Relaxed surfaces of ZnTe3La4 (Pm-3m)

Miller indices refer to the conventional cell with roughly a = 6.4 Å. A slab's termination, or an adsorbate's site, needn't be the most stable one. Unless it was free, the lattice is the bulk crystal's, which may come from another functional.

A (100) slab (8 La, 6 Te and 2 Zn atoms), relaxed in r2SCAN+rVV10 with the first 8 atoms held:
16
Lattice="6.4218 0 0 0 6.4218 0 0 0 25.2727" pbc="T T F"
La 0 0 11.031
Te 3.211 0 11.031
Te 0 3.211 11.031
La 3.211 3.211 11.031
Zn 0 0 14.242
La 3.211 0 14.242
La 0 3.211 14.242
Te 3.211 3.211 14.242
Te 3.211 3.211 7.587
La 3.211 0 7.92
La 0 3.211 7.92
Zn 0 0 8.049
La 0 0 17.144
La 3.211 3.211 17.298
Te 3.211 0 17.671
Te 0 3.211 17.671
